Relaxed surfaces of Cs2WO4 (Pnma)

Miller indices refer to the conventional cell with roughly a = 8.6 Å, b = 6.6 Å, c = 11.7 Å. A slab's termination, or an adsorbate's site, needn't be the most stable one. Unless it was free, the lattice is the bulk crystal's, which may come from another functional.

A (111) slab (24 Cs, 48 O and 12 W atoms), relaxed in r2SCAN with the first 34 atoms held:
84
Lattice="10.7911 0 0 4.0107 12.7944 0 0 0 30.6348" pbc="T T F"
O 4.729 5.282 12.53
Cs 12.467 5.923 12.774
Cs 3.861 2.13 12.921
Cs 8.171 4.247 12.952
Cs 10.356 0.454 13.099
O 7.303 1.095 13.343
Cs 11.261 10.304 13.714
O 9.898 7.307 13.757
O 7.122 8.184 13.825
O 10.512 3.462 14.573
W 8.531 7.741 14.814
O 3.012 7.928 14.794
O 3.912 10.681 14.766
W 6.892 1.229 15.072
Cs 6.966 11.291 15.08
O 1.619 1.339 15.224
O 2.497 4.099 15.18
O 6.402 2.912 15.411
O 5.524 0.152 15.454
W 1.13 3.022 15.563
Cs 5.066 5.755 15.554
O 9.02 9.118 15.841
W 3.501 9.304 15.821
O 8.119 6.364 15.869
O 8.301 0.788 16.062
O 4.91 8.861 16.81
Cs 11.562 6.742 16.921
O 12.925 9.738 16.878
O 11.51 3.156 17.292
Cs 8.457 3.797 17.536
Cs 10.641 0.004 17.683
Cs 4.161 2.121 17.714
Cs 10.356 11.123 17.861
O 7.303 11.764 18.104
O 11.628 3.387 8.467
Cs 12.378 6.481 8.458
Cs 3.654 2.58 8.613
O 13.485 9.601 8.654
Cs 4.478 12.069 9.142
O 10.819 10.452 9.444
O 3.892 5.443 9.731
W 12.384 9.879 10.02
O 4.02 0.16 10.15
W 11.037 3.295 10.147
O 6.9 10.229 10.126
O 9.843 1.977 10.347
Cs 7.038 0.65 10.41
O 5.763 3.417 10.595
O 10.392 4.886 10.636
O 6.601 6.235 10.58
W 5.256 5.115 10.836
Cs 8.966 7.978 10.799
O 12.149 8.346 10.92
O 13.124 11.128 11.08
W 7.54 11.544 11.137
O 1.664 2.932 11.159
Cs 4.823 8.807 12.089
O 8.877 10.969 12.16
O 6.195 12.058 12.188
O 5.837 4.987 18.447
O 3.155 6.076 18.475
Cs 7.209 8.238 18.545
O 6.358 1.319 19.476
W 4.492 5.501 19.498
O 9.699 5.917 19.554
O 10.674 8.699 19.715
Cs 3.066 9.067 19.836
W 6.776 11.93 19.798
O 2.258 0.834 20.04
O 12.431 12.159 19.999
O 5.431 10.81 20.054
Cs 11.774 3.601 20.225
O 8.969 2.274 20.287
W 7.776 0.956 20.487
O 4.002 4.091 20.485
O 5.132 6.816 20.509
W 10.439 7.167 20.615
O 8.14 11.602 20.904
O 12.004 6.593 21.19
Cs 7.554 4.976 21.493
Cs 4.367 1.671 22.022
O 9.338 7.444 21.981
O 7.184 0.864 22.167
Cs 10.445 10.565 22.177

A (211) slab (32 Cs, 64 O and 16 W atoms), relaxed in r2SCAN with the first 56 atoms held:
112
Lattice="13.4083 0 0 -6.4556 14.3042 0 0 0 31.0591" pbc="T T F"
O 4.907 12.028 12.412
O 2.01 12.071 12.427
O 0.007 1.126 12.585
Cs 0.041 5.777 12.696
O 3.484 8.123 12.793
O -4.694 11.608 13.046
O -1.797 11.582 13.009
W -3.234 12.637 13.043
O 10.182 5.799 13.102
W 3.47 12.36 13.413
Cs 6.402 9.557 13.618
Cs 2.925 2.325 13.725
O 3.478 5.354 13.698
Cs 6.663 0.157 13.839
Cs 6.745 4.958 13.792
Cs 10.483 2.79 13.906
O 3.475 14.065 13.933
Cs 0.551 9.862 14.013
W 3.483 7.059 14.218
O -3.229 13.62 14.529
W 10.187 6.783 14.588
O -1.762 7.811 14.585
O 8.75 7.837 14.622
O 3.469 11.297 14.838
Cs 6.912 13.643 14.936
O -0.007 3.989 15.046
O 4.943 7.349 15.204
O 2.046 7.392 15.219
O 8.134 2.318 15.84
O 5.238 2.361 15.855
O 10.188 5.72 16.013
Cs -3.187 10.371 16.124
O 0.256 12.717 16.221
O 1.43 1.873 16.437
O 11.942 1.899 16.474
W -0.006 2.927 16.471
O 6.954 10.394 16.53
W 6.698 2.651 16.841
Cs 3.174 14.152 17.046
O 0.25 9.949 17.126
Cs -0.303 6.919 17.153
Cs 3.517 9.553 17.22
Cs 3.436 4.751 17.267
Cs 7.255 7.385 17.334
Cs 3.779 0.153 17.441
O 6.703 4.355 17.361
W 0.255 11.654 17.646
O -0.001 3.91 17.957
W 6.959 11.377 18.016
O -4.989 12.405 18.013
O 5.522 12.432 18.05
O 6.697 1.587 18.266
Cs 10.14 3.933 18.363
O -3.235 8.584 18.474
O 1.715 11.943 18.632
O -1.182 11.986 18.647
O 0.629 9.595 8.848
O 5.316 7.508 9.104
Cs 3.064 1.218 9.186
O -1.432 7.46 9.201
O 5.48 2.823 9.374
O 8.274 7.38 9.425
O -0.071 0.975 9.716
Cs 10.102 5.188 9.715
W 0.036 8.232 9.829
O 1.342 7.057 10.13
W 6.713 7.808 10.154
Cs 3.459 9.601 10.243
Cs -0.272 11.959 10.442
Cs 9.925 0.67 10.499
Cs 3.767 5.363 10.542
O 6.88 0.537 10.577
O 6.741 9.547 10.601
Cs 7.188 12.427 10.62
W 6.555 2.293 10.683
O 8.158 3.075 10.66
O 1.466 3.079 11.022
W -0.023 2.098 11.101
O 11.908 3.102 11.132
O -0.433 8.946 11.404
Cs -3.363 8.884 11.496
O 6.477 6.866 11.649
O -3.247 13.649 11.571
O 5.75 2.622 12.239
O 4.43 7.088 18.82
O 3.703 2.844 19.41
O 6.972 10.365 19.488
Cs 0.135 0.826 19.563
O 10.613 0.764 19.655
O -1.728 6.608 19.927
O 8.715 6.63 20.037
W -3.204 7.612 19.958
O 2.022 6.635 20.399
W 3.626 7.417 20.376
Cs -3.463 11.587 20.439
O 3.44 0.162 20.458
Cs 6.413 4.347 20.517
O 3.3 9.173 20.482
Cs 0.256 9.04 20.56
Cs 3.997 12.055 20.618
Cs 6.721 0.108 20.816
W 3.467 1.902 20.905
O 8.838 2.653 20.93
W 10.145 1.477 21.23
Cs 0.078 4.522 21.345
O -3.157 8.734 21.343
O 1.907 2.33 21.634
O 4.7 6.887 21.686
O 11.613 2.25 21.858
Cs 7.116 8.492 21.873
O 4.864 2.202 21.955
O 9.552 0.114 22.211

A (111) slab (24 Cs, 48 O and 12 W atoms), relaxed in r2SCAN with the first 40 atoms held:
84
Lattice="10.7911 0 0 4.0107 12.7944 0 0 0 32.2208" pbc="T T F"
O 4.91 8.861 12.841
O 12.925 9.738 12.909
Cs 11.562 6.742 12.952
O 11.51 3.156 13.323
Cs 8.457 3.797 13.567
Cs 10.641 0.004 13.714
Cs 4.161 2.121 13.745
Cs 10.356 11.123 13.892
O 7.303 11.764 14.136
O 5.887 5.181 14.55
Cs 7.251 8.178 14.507
O 3.111 6.058 14.618
O 6.501 1.337 15.366
W 4.52 5.616 15.607
O 9.792 5.802 15.587
O 10.693 8.556 15.559
Cs 2.955 9.165 15.873
W 6.892 11.898 15.865
O 9.278 1.973 15.973
O 12.41 12.007 16.017
O 2.391 0.787 16.204
O 5.524 10.821 16.247
Cs 11.847 3.629 16.347
W 7.91 0.897 16.356
O 5.009 6.992 16.634
W 10.282 7.179 16.614
O 4.109 4.239 16.662
O 8.301 11.457 16.855
O 11.691 6.736 17.603
Cs 7.551 4.616 17.714
O 8.914 7.613 17.671
O 7.499 1.031 18.085
Cs 4.446 1.672 18.329
Cs 10.641 10.673 18.476
Cs 4.161 12.79 18.507
Cs 6.345 8.997 18.654
O 3.292 9.638 18.898
O 1.877 3.056 19.312
Cs 3.24 6.053 19.269
O 9.891 3.933 19.38
Cs 4.945 8.423 8.583
Cs 8.21 4.243 9.038
O 7.713 9.213 9.265
O 7.269 1.231 9.415
Cs 10.035 0.313 9.499
O 9.586 6.938 9.477
O 6.834 6.661 10.12
W 8.231 7.791 10.21
O 10.36 3.26 10.65
O 4 10.592 10.722
O 3.076 7.863 10.881
W 6.849 1.309 11.141
O 2.398 3.946 11.117
Cs 7.084 11.407 11.186
O 1.447 1.181 11.346
O 5.478 0.27 11.601
W 1.047 2.909 11.585
O 6.462 3.004 11.554
Cs 4.723 5.535 11.757
O 8.611 8.25 11.9
W 3.501 9.289 11.851
O 8.291 0.817 12.069
O 6.51 11.977 20.152
O 6.19 4.544 20.321
W 11.3 3.506 20.369
Cs 10.079 7.26 20.464
W 13.755 9.886 20.636
O 9.324 12.524 20.62
O 8.34 9.791 20.667
O 13.355 11.614 20.875
Cs 7.718 1.387 21.035
O 12.404 8.849 21.104
W 7.952 11.486 21.08
O 11.725 4.932 21.339
O 10.801 2.202 21.499
O 4.442 9.534 21.57
W 6.571 5.004 22.011
O 7.968 6.133 22.1
O 5.216 5.857 22.744
Cs 4.767 12.482 22.722
O 7.533 11.563 22.806
O 7.089 3.582 22.956
Cs 6.592 8.551 23.183
Cs 9.857 4.372 23.638

A (111) slab (40 Cs, 80 O and 20 W atoms), relaxed in r2SCAN with the first 40 atoms held:
140
Lattice="10.7911 0 0 4.0107 12.7944 0 0 0 41.7447" pbc="T T F"
O 11.691 6.736 17.603
Cs 7.551 4.616 17.714
O 8.914 7.613 17.671
O 7.499 1.031 18.085
Cs 4.446 1.672 18.329
Cs 10.641 10.673 18.476
Cs 4.161 12.79 18.507
Cs 6.345 8.997 18.654
O 3.292 9.638 18.898
O 1.877 3.056 19.312
Cs 3.24 6.053 19.269
O 9.891 3.933 19.38
O 6.501 12.006 20.128
O 5.782 3.677 20.349
O 6.682 6.43 20.321
W 11.3 3.49 20.369
Cs 9.735 7.04 20.635
W 13.672 9.772 20.626
O 9.278 12.642 20.735
O 8.4 9.882 20.779
O 12.304 8.696 21.009
O 13.183 11.456 20.966
Cs 7.836 1.504 21.109
W 7.91 11.566 21.118
O 10.889 2.113 21.424
O 11.79 4.867 21.396
W 6.271 5.053 21.376
O 4.29 9.332 21.617
O 7.68 4.611 22.365
O 4.904 5.487 22.433
Cs 3.54 2.491 22.476
O 7.499 11.7 22.847
Cs 4.446 12.341 23.091
Cs 6.63 8.548 23.238
Cs 10.941 10.665 23.269
Cs 2.335 6.872 23.416
O 10.072 7.513 23.659
Cs 10.021 3.927 24.031
O 8.657 0.931 24.074
O 5.881 1.807 24.142
Cs 5.18 8.38 8.541
Cs 8.332 4.267 9.128
O 7.957 9.193 9.239
O 7.412 1.262 9.403
Cs 10.157 0.258 9.529
O 9.809 6.93 9.747
O 7.002 6.725 10.242
W 8.405 7.844 10.311
O 10.527 3.176 10.556
O 4.303 10.495 10.568
O 3.295 7.824 10.887
W 6.967 1.326 11.123
Cs 7.216 11.38 11.252
O 2.47 3.894 11.382
O 5.562 0.314 11.539
O 1.538 1.108 11.471
O 6.619 3.026 11.546
W 1.086 2.827 11.668
Cs 4.862 5.494 11.835
W 3.721 9.304 11.779
O 8.721 8.442 11.968
O 8.376 0.77 12.065
Cs 11.593 6.789 12.492
O 13.117 9.886 12.718
O 5.044 8.944 12.899
O 11.342 3.044 13.354
Cs 4.168 2.047 13.728
Cs 8.471 3.732 13.749
Cs 10.518 11.041 13.669
Cs 14.663 12.726 13.861
O 7.536 11.649 14.234
O 3.171 6.044 14.566
Cs 7.289 8.242 14.589
O 5.967 5.252 14.655
O 6.555 1.442 15.359
W 4.528 5.641 15.64
O 9.781 5.806 15.59
O 10.687 8.573 15.565
Cs 2.935 9.159 15.829
W 6.948 11.876 15.904
O 9.35 1.866 16.008
O 12.307 11.966 15.998
O 2.432 0.781 16.112
O 5.539 10.825 16.199
Cs 11.869 3.646 16.325
W 7.909 0.877 16.361
W 10.284 7.184 16.608
O 4.103 4.253 16.673
O 4.924 7.027 16.69
O 8.232 11.485 17.064
O 13.351 9.853 24.681
W 7.288 1.359 25.137
O 1.857 1.517 25.054
O 2.677 4.29 25.072
Cs 5.702 4.898 25.42
W 9.662 7.666 25.384
O 5.252 10.513 25.545
O 4.349 7.762 25.633
O 8.222 6.677 25.736
O 9.275 9.372 25.747
W 3.843 9.462 25.841
Cs 7.856 12.179 25.916
W 2.252 2.903 26.105
O 7.79 2.738 26.155
O 10.895 12.765 26.18
O 11.017 7.101 26.386
O 11.605 3.291 27.09
Cs 10.283 0.302 27.156
O 3.61 2.499 27.178
O 3.255 9.689 27.51
Cs 6.919 8.611 27.884
Cs 9.101 4.812 27.996
Cs 2.612 6.497 28.016
Cs 11.064 10.297 28.076
O 6.23 5.5 28.391
O 5.747 12.394 28.845
O 8.465 11.452 29.027
Cs 5.979 1.754 29.253
O 9.196 7.773 29.68
O 8.85 0.102 29.777
Cs 1.918 3.049 29.91
W 7.07 12.034 29.966
W 5.695 5.716 30.076
O 10.953 5.517 30.198
O 12.01 8.23 30.206
O 5.243 7.436 30.274
O 4.311 4.65 30.363
Cs 3.575 9.957 30.493
W 10.604 7.218 30.622
O 3.486 0.72 30.858
O 7.044 5.368 31.189
O 6.488 10.843 31.177
W 9.166 0.699 31.434
O 10.57 1.819 31.502
O 7.762 1.614 31.998
Cs 7.414 8.285 32.216
O 10.159 7.281 32.342
O 13.625 12.145 32.505
Cs 9.24 4.276 32.617
Cs 1.6 0.164 33.204

A (011) slab (16 Cs, 32 O and 8 W atoms), relaxed in r2SCAN with the first 28 atoms held:
56
Lattice="8.5538 0 0 0 13.4083 0 0 0 27.3641" pbc="T T F"
O 6.788 3.227 11.511
O 6.043 9.931 11.511
W 2.37 0.006 11.798
O 4.147 0.007 11.799
O 0.13 6.712 11.799
W 1.907 6.71 11.798
Cs 5.731 6.663 11.772
Cs 7.1 13.368 11.772
O 1.752 1.466 12.62
O 2.525 8.17 12.62
O 2.511 5.274 12.663
O 1.766 11.978 12.663
Cs 4.344 2.925 13.442
Cs 8.487 9.629 13.442
Cs 0.067 3.779 13.922
Cs 4.21 10.483 13.922
O 6.788 1.43 14.701
O 6.029 5.238 14.744
O 6.043 8.134 14.701
O 6.802 11.942 14.744
Cs 1.454 0.041 15.592
Cs 2.823 6.745 15.592
W 6.646 6.698 15.566
O 8.424 6.697 15.565
O 4.407 13.401 15.565
W 6.184 13.402 15.566
O 2.511 3.478 15.854
O 1.766 10.182 15.854
Cs 4.391 0.283 8.415
Cs 8.439 6.987 8.415
O 7.326 4.421 8.928
O 5.504 11.125 8.928
O 6.898 1.554 9.197
O 5.933 8.258 9.197
O 4.625 3.268 9.541
O 8.206 9.972 9.541
W 6.394 3.155 9.772
W 6.437 9.86 9.772
Cs 1.681 3.335 9.971
Cs 2.596 10.039 9.971
O 1.848 0.007 10.099
O 2.429 6.711 10.099
O 6.125 6.697 17.265
O 6.706 13.401 17.265
Cs 5.958 3.369 17.394
Cs 6.873 10.073 17.394
W 2.117 3.549 17.593
W 2.16 10.253 17.593
O 0.348 3.436 17.823
O 3.929 10.141 17.823
O 2.621 5.15 18.167
O 1.656 11.854 18.167
O 3.049 2.284 18.436
O 1.227 8.988 18.436
Cs 0.114 6.421 18.949
Cs 4.163 13.125 18.949

A (210) slab (24 Cs, 48 O and 12 W atoms), relaxed in r2SCAN with the first 32 atoms held:
84
Lattice="11.6835 0 0 0 15.6935 0 0 0 27.5588" pbc="T T F"
O 9.937 6.613 11.776
O 7.588 14.46 11.776
O 4.096 5.896 12.197
O 1.746 13.743 12.197
O 0.757 7.844 12.559
O 5.085 15.691 12.559
Cs 9.252 3.747 12.827
Cs 8.273 11.593 12.827
O 0.918 3.639 12.992
O 4.924 11.486 12.992
W 10.765 7.507 13.077
W 6.761 15.354 13.077
O 7.588 1.213 13.366
O 9.937 9.059 13.366
Cs 6.815 7.26 13.457
Cs 10.711 15.107 13.457
Cs 4.869 2.917 14.102
Cs 0.973 10.764 14.102
O 1.746 1.119 14.193
O 4.096 8.965 14.193
W 0.919 2.67 14.482
W 4.923 10.517 14.482
O 10.766 6.539 14.567
O 6.759 14.385 14.567
Cs 2.431 6.431 14.732
Cs 3.411 14.278 14.732
O 10.927 2.334 15
O 6.598 10.181 15
O 7.588 4.282 15.362
O 9.937 12.129 15.362
O 1.746 3.565 15.783
O 4.096 11.411 15.783
O 9.47 1.099 8.442
O 8.055 8.945 8.442
O 0.454 2.393 8.972
O 5.388 10.239 8.972
Cs 8.108 6.132 9.271
Cs 9.417 13.979 9.271
W 10.497 2.044 9.546
O 4.956 5.939 9.453
W 7.028 9.89 9.546
O 0.885 13.786 9.453
O 9.666 3.591 9.894
O 7.86 11.438 9.894
Cs 6.844 1.862 10.047
Cs 10.681 9.709 10.047
Cs 1.029 5.018 10.459
Cs 4.812 12.865 10.459
O 4.06 3.401 10.638
O 1.782 11.248 10.638
W 4.899 4.955 10.915
W 0.943 12.801 10.915
Cs 2.195 0.938 11.035
Cs 3.647 8.785 11.035
O 10.641 1.129 11.076
O 6.884 8.976 11.076
O 6.581 4.591 11.42
O 10.944 12.437 11.42
O 5.102 5.587 16.139
O 0.74 13.434 16.139
O 4.799 1.202 16.483
Cs 8.036 1.393 16.524
O 1.042 9.049 16.483
Cs 9.489 9.24 16.524
W 6.784 5.223 16.644
W 10.741 13.07 16.644
O 7.623 6.777 16.921
O 9.902 14.624 16.921
Cs 10.654 5.16 17.1
Cs 6.871 13.007 17.1
Cs 1.002 0.469 17.512
Cs 4.84 8.316 17.512
O 2.018 6.587 17.664
O 3.824 14.433 17.664
W 4.655 0.287 18.013
W 1.186 8.134 18.013
O 6.727 4.239 18.106
O 10.798 12.086 18.106
Cs 3.575 4.046 18.288
Cs 2.266 11.893 18.288
O 11.229 7.785 18.587
O 6.296 15.632 18.587
O 3.629 1.233 19.117
O 2.213 9.079 19.117

A (100) slab (16 Cs, 32 O and 8 W atoms), relaxed in r2SCAN with the first 38 atoms held:
56
Lattice="6.5787 0 0 0 11.6835 0 0 0 34.8562" pbc="T T F"
Cs 1.645 10.711 12.467
O 3.475 1.746 12.779
O 6.393 1.746 12.779
O 4.934 10.927 12.765
W 1.645 6.761 12.92
W 4.934 0.919 13.382
O 1.645 5.085 13.538
O 0.186 7.588 13.523
O 3.103 7.588 13.523
Cs 4.934 4.869 13.835
O 4.934 0.918 15.16
Cs 1.645 2.431 15.223
Cs 4.934 9.252 15.357
O 1.645 10.766 15.42
Cs 1.645 6.815 16.744
O 4.934 6.598 17.042
O 3.475 4.096 17.056
O 6.393 4.096 17.056
W 1.645 10.765 17.197
W 4.934 4.923 17.659
O 1.645 0.757 17.814
O 0.186 9.937 17.8
O 3.103 9.937 17.8
Cs 4.934 0.973 18.112
O 4.934 4.924 19.437
Cs 1.645 3.411 19.5
Cs 4.934 8.273 19.633
O 1.645 6.759 19.696
Cs 1.645 10.711 21.021
O 3.475 1.746 21.333
O 6.393 1.746 21.333
O 4.934 10.927 21.319
W 1.645 6.761 21.474
W 4.934 0.919 21.936
O 1.645 5.085 22.091
O 0.186 7.588 22.077
O 3.103 7.588 22.077
Cs 4.934 4.869 22.389
Cs 1.645 6.4 7.981
O 4.934 6.71 8.615
O 3.454 4.222 8.677
O 6.414 4.222 8.677
W 4.934 5.031 9.231
Cs 1.645 3.377 10.909
O 4.934 5.135 11.017
O 1.645 6.842 11.141
Cs 4.934 8.195 11.187
O 4.934 1 23.715
Cs 1.645 2.354 23.669
O 1.645 10.976 23.839
Cs 4.934 9.219 23.947
W 1.645 10.873 25.625
O 1.645 0.869 26.241
O 0.165 10.064 26.179
O 3.125 10.064 26.179
Cs 4.934 0.558 26.875

A (102) slab (24 Cs, 48 O and 12 W atoms), relaxed in r2SCAN with the first 34 atoms held:
84
Lattice="6.5787 0 0 0 20.7166 0 0 0 30.8187" pbc="T T F"
Cs 1.645 1.868 12.555
O 1.645 4.953 12.634
Cs 4.934 5.077 12.981
Cs 1.645 8.576 13.014
O 4.934 8.7 13.361
Cs 4.934 11.785 13.44
O 1.645 16.775 13.828
O 1.645 19.696 13.796
Cs 4.934 20.064 13.786
O 1.645 10.983 14.725
W 1.645 18.242 14.832
O 3.475 2.443 14.963
O 6.393 2.443 14.963
Cs 4.934 15.869 15.043
W 4.934 8.265 15.093
O 3.475 7.3 15.435
O 6.393 7.3 15.435
O 0.186 13.416 15.383
O 3.103 13.416 15.383
W 1.645 12.452 15.726
Cs 1.645 4.848 15.776
O 0.186 18.273 15.855
O 3.103 18.273 15.855
W 4.934 2.475 15.987
O 4.934 9.733 16.094
Cs 1.645 0.652 17.033
O 4.934 1.02 17.022
O 4.934 3.942 16.99
Cs 1.645 8.932 17.379
O 1.645 12.017 17.458
Cs 4.934 12.141 17.805
Cs 1.645 15.64 17.838
O 4.934 15.764 18.185
Cs 4.934 18.848 18.264
Cs 1.645 1.351 8.366
O 1.645 11.913 8.424
O 4.934 1.781 8.509
Cs 4.934 4.743 8.859
Cs 4.934 13.226 9.061
O 1.645 3.94 9.87
O 1.645 9.35 9.855
W 1.645 11.12 10.002
W 4.934 1.234 10.21
O 3.475 16.037 10.242
O 6.393 16.037 10.242
Cs 4.934 8.887 10.353
O 3.452 0.297 10.53
O 6.416 0.297 10.53
O 0.154 6.326 10.604
O 3.136 6.326 10.604
W 1.645 5.398 10.907
O 0.165 11.609 10.897
O 3.124 11.609 10.897
Cs 1.645 18.367 10.954
O 4.934 2.694 11.228
W 4.934 16.133 11.251
Cs 1.645 14.286 12.17
O 4.934 17.62 12.24
O 4.934 14.694 12.312
O 1.645 6.023 18.506
O 1.645 3.097 18.579
Cs 4.934 6.431 18.649
W 1.645 4.584 19.568
O 1.645 18.022 19.591
Cs 4.934 2.35 19.865
O 3.454 9.107 19.922
O 6.414 9.107 19.922
W 4.934 15.319 19.912
O 3.443 14.39 20.214
O 6.425 14.39 20.214
O 0.163 20.42 20.289
O 3.126 20.42 20.289
Cs 1.645 11.83 20.466
O 0.185 4.679 20.577
O 3.104 4.679 20.577
W 1.645 19.483 20.608
W 4.934 9.596 20.817
O 4.934 16.777 20.949
O 4.934 11.366 20.963
Cs 1.645 7.491 21.758
Cs 1.645 15.973 21.96
O 1.645 18.936 22.31
O 4.934 8.803 22.394
Cs 4.934 19.366 22.453

A (012) slab (24 Cs, 48 O and 12 W atoms), relaxed in r2SCAN with the first 44 atoms held:
84
Lattice="8.5538 0 0 0 17.596 0 0 0 31.849" pbc="T T F"
O 1.766 13.838 12.558
O 6.043 10.096 12.739
O 6.788 1.02 12.985
Cs 0.067 3.494 13.015
O 2.525 8.071 13.214
O 4.407 16.975 13.334
W 6.184 16.976 13.335
Cs 1.454 17.012 13.376
W 2.37 13.296 14.145
O 4.147 13.297 14.146
Cs 7.1 13.261 14.105
O 6.029 4.606 14.267
Cs 8.487 9.182 14.466
O 1.766 11.656 14.495
O 2.511 2.58 14.742
O 6.788 16.435 14.923
O 6.043 7.359 15.17
Cs 4.21 9.833 15.199
O 1.752 14.409 15.398
W 6.646 5.719 15.52
O 8.424 5.718 15.519
Cs 2.823 5.755 15.56
O 0.13 2.04 16.33
W 1.907 2.039 16.329
Cs 5.731 2.003 16.289
O 6.802 10.945 16.451
O 2.511 0.399 16.679
Cs 4.344 15.521 16.65
O 1.766 8.919 16.926
O 6.043 5.177 17.107
O 6.788 13.697 17.354
Cs 0.067 16.171 17.383
O 2.525 3.151 17.582
Cs 1.454 12.093 17.744
O 4.407 12.056 17.703
W 6.184 12.057 17.704
Cs 7.1 8.341 18.473
W 2.37 8.377 18.513
O 4.147 8.378 18.514
O 6.029 17.283 18.635
Cs 8.487 4.263 18.834
O 1.766 6.737 18.863
O 2.511 15.257 19.11
O 6.788 11.516 19.291
O 1.225 0.871 8.434
O 3.947 0.595 9.676
Cs 6.971 0.744 9.672
W 2.169 0.454 9.861
O 5.941 9.64 9.949
Cs 8.46 13.988 10.311
O 1.741 16.375 10.338
O 2.464 7.379 10.467
O 5.846 12.395 10.923
Cs 2.708 10.294 10.958
Cs 4.16 14.787 10.975
O 8.335 10.958 11.106
O 1.63 1.5 11.212
W 6.556 10.765 11.157
Cs 5.706 7.157 11.835
W 1.908 6.845 12.053
O 6.774 15.872 12.053
O 0.13 6.742 12.159
Cs 4.169 2.761 12.331
O 2.627 5.266 12.491
O 5.927 2.492 19.358
Cs 4.385 4.997 19.518
O 8.424 1.016 19.69
W 6.646 0.912 19.796
O 1.78 9.482 19.796
Cs 2.848 0.6 20.014
O 6.924 6.258 20.637
O 0.219 14.395 20.743
W 1.998 14.588 20.692
Cs 4.394 10.567 20.874
O 2.708 12.959 20.926
Cs 5.845 15.059 20.891
O 6.09 0.379 21.382
O 6.813 8.979 21.511
Cs 0.094 11.365 21.538
O 2.613 15.713 21.9
W 6.385 7.304 21.988
Cs 1.583 7.013 22.177
O 4.607 7.163 22.173
O 7.329 6.887 23.415

A (012) slab (40 Cs, 80 O and 20 W atoms), relaxed in r2SCAN with the first 44 atoms held:
140
Lattice="8.5538 0 0 0 17.596 0 0 0 40.5852" pbc="T T F"
O 1.766 8.919 16.926
O 6.043 5.177 17.107
O 6.788 13.697 17.354
Cs 0.067 16.171 17.383
O 2.525 3.151 17.582
Cs 1.454 12.093 17.744
O 4.407 12.056 17.703
W 6.184 12.057 17.704
Cs 7.1 8.341 18.473
W 2.37 8.377 18.513
O 4.147 8.378 18.514
O 6.029 17.283 18.635
Cs 8.487 4.263 18.834
O 1.766 6.737 18.863
O 2.511 15.257 19.11
O 6.788 11.516 19.291
O 6.043 2.44 19.538
Cs 4.21 4.914 19.567
O 1.752 9.49 19.766
Cs 2.823 0.835 19.928
W 6.646 0.8 19.888
O 8.424 0.799 19.887
O 0.13 14.717 20.699
W 1.907 14.716 20.698
Cs 5.731 14.68 20.657
O 6.802 6.025 20.819
Cs 4.344 10.602 21.018
O 2.511 13.076 21.048
O 1.766 4 21.294
O 6.043 0.258 21.475
O 6.788 8.778 21.722
Cs 0.067 11.252 21.751
O 2.525 15.828 21.95
O 4.407 7.137 22.071
W 6.184 7.138 22.072
Cs 1.454 7.174 22.112
Cs 7.1 3.422 22.841
W 2.37 3.458 22.882
O 4.147 3.459 22.883
O 6.029 12.364 23.003
O 1.766 1.818 23.232
Cs 8.487 16.94 23.202
O 2.511 10.338 23.479
O 6.788 6.596 23.659
O 1.128 0.839 8.524
Cs 6.887 0.886 9.644
O 3.877 0.773 9.708
W 2.124 0.49 9.938
O 5.623 9.766 10.077
Cs 2.6 10.026 10.188
Cs 8.493 14.13 10.208
O 2.426 7.155 10.362
O 8.327 10.937 10.436
O 1.833 16.387 10.427
O 6.018 12.553 10.92
W 6.641 10.881 11.011
Cs 4.106 14.712 11.111
O 1.549 1.502 11.298
O 6.731 16.043 11.843
Cs 5.72 7.272 11.91
W 1.884 6.815 12.009
O 0.108 6.7 12.132
Cs 4.13 2.822 12.287
O 2.619 5.3 12.61
O 1.571 13.786 12.644
O 6.572 10.347 12.716
O 6.637 1.163 12.844
O 2.484 8.155 13.036
Cs 0.125 3.517 13.087
W 6.19 17.07 13.205
O 4.426 16.941 13.366
Cs 1.43 16.984 13.509
Cs 7.036 13.187 14.103
O 4.061 13.266 14.068
W 2.287 13.259 14.193
O 6.065 4.541 14.281
Cs 8.548 9.093 14.522
O 1.701 11.645 14.651
O 6.954 16.524 14.719
O 2.524 2.538 14.755
O 5.991 7.326 15.125
Cs 4.222 9.874 15.063
W 6.635 5.706 15.508
O 8.411 5.744 15.541
O 1.779 14.404 15.463
Cs 2.832 5.783 15.633
O 0.135 2.024 16.33
W 1.912 2.021 16.346
Cs 5.73 2.03 16.289
O 6.789 10.942 16.448
Cs 4.382 15.54 16.603
O 2.515 0.386 16.721
O 6.039 15.129 23.864
Cs 4.172 17.572 23.982
O 1.765 4.573 24.137
W 6.642 13.494 24.239
Cs 2.824 13.485 24.296
O 8.419 13.491 24.255
Cs 5.722 9.732 24.952
O 0.143 9.771 25.044
O 6.775 1.112 25.122
W 1.919 9.81 25.077
Cs 4.332 5.642 25.522
O 2.563 8.189 25.46
O 6.03 12.977 25.83
O 6.853 3.87 25.934
O 1.6 16.588 25.867
Cs 0.006 6.423 26.063
O 2.489 10.974 26.304
W 6.267 2.256 26.392
O 4.493 2.249 26.518
Cs 1.517 2.328 26.482
Cs 7.123 16.127 27.076
O 4.128 16.17 27.219
W 2.364 16.041 27.381
O 6.07 7.36 27.549
Cs 8.429 11.998 27.499
O 1.916 14.352 27.741
O 6.983 1.729 27.942
O 1.982 5.168 27.869
O 5.935 10.215 27.975
Cs 4.424 12.693 28.298
O 8.446 8.815 28.453
W 6.67 8.7 28.576
Cs 2.834 8.243 28.676
O 1.822 17.068 28.742
O 7.005 14.013 29.287
Cs 4.448 0.804 29.474
W 1.912 4.634 29.574
O 2.535 2.962 29.665
O 0.227 4.579 30.149
O 6.128 8.36 30.223
O 6.721 16.724 30.158
Cs 0.06 1.386 30.377
Cs 5.954 5.489 30.397
O 2.931 5.749 30.508
W 6.43 15.025 30.647
Cs 1.667 14.629 30.941
O 4.677 14.742 30.877
O 7.426 14.676 32.061
